Relaxed structures: Pm-3m Cu3Au(111) on P63/mmc Hf(0001)

1 cell of Cu3Au(111) on 3 of Hf(0001), with [1-10] along [1-100]; the film is strained by +4.6% and +4.6% in the plane and −3.6% along its normal. The learned potential PET-MAD placed the film on the substrate, for up to three pairs of terminations. DFT then relaxed up to 6 Å on each side of the interface, with the rest of the substrate held and the rest of the film rigid, and the same atoms of each slab alone.

The interface (6 Au, 18 Cu and 15 Hf atoms), relaxed in r2SCAN+rVV10:
39
Lattice="0 5.5126 0 -4.7741 -2.7563 0 0 0 35.84" pbc="T T F"
Hf -3.186 -1.838 6.609
Hf -1.595 0.919 6.609
Hf -0.003 3.675 6.609
Hf -3.183 1.836 9.03
Hf -0.001 1.836 9.03
Hf -1.592 4.593 9.03
Hf -3.183 -1.837 11.592
Hf -1.591 0.919 11.592
Hf 0 3.675 11.592
Hf -3.238 1.82 14.132
Hf -0.006 1.867 14.093
Hf -1.586 4.563 14.149
Hf -1.576 0.96 16.514
Hf -3.235 -1.848 16.558
Hf -0.032 3.611 16.645
Au -2.465 -0.071 18.831
Cu -0.027 1.487 18.798
Cu -2.175 2.729 18.811
Cu -4.514 1.841 19.056
Cu -3.183 -1.43 20.941
Au -0.692 2.871 20.938
Cu -0.86 0.106 20.992
Cu -3.038 1.389 20.993
Cu -3.909 0.026 23.023
Cu -1.517 1.474 23.046
Au -3.956 2.77 23.027
Cu -1.573 4.177 23.021
Cu -4.727 -1.334 25.091
Au -2.338 0.045 25.09
Cu -4.725 1.423 25.091
Cu -2.339 2.801 25.091
Cu -3.147 -1.356 27.135
Cu -0.719 0.043 27.135
Cu -3.147 1.449 27.134
Au -0.746 2.8 27.161
Cu -3.812 0.047 29.135
Cu -1.604 1.317 29.135
Cu -1.601 4.283 29.136
Au -3.929 2.803 29.24

The strained slab of Pm-3m Cu3Au(111) alone (6 Au and 18 Cu atoms), relaxed in r2SCAN+rVV10:
24
Lattice="0 5.5126 0 -4.7741 -2.7563 0 0 0 24" pbc="T T F"
Au -2.371 0.012 6.824
Cu -4.7 -1.471 6.921
Cu -4.701 1.489 6.914
Cu -2.492 2.766 6.922
Cu -3.155 -1.346 8.921
Cu -0.801 0.01 8.922
Cu -3.157 1.369 8.922
Au -0.781 2.766 8.88
Cu -3.959 0.028 10.965
Cu -1.561 1.414 10.969
Au -3.951 2.787 10.965
Cu -1.562 4.158 10.964
Cu -4.748 -1.349 13.028
Au -2.359 0.03 13.027
Cu -4.746 1.407 13.028
Cu -2.36 2.786 13.028
Cu -3.168 -1.371 15.072
Cu -0.74 0.028 15.072
Cu -3.168 1.433 15.071
Au -0.767 2.785 15.098
Cu -3.833 0.031 17.072
Cu -1.625 1.302 17.072
Cu -1.623 4.268 17.073
Au -3.95 2.788 17.177
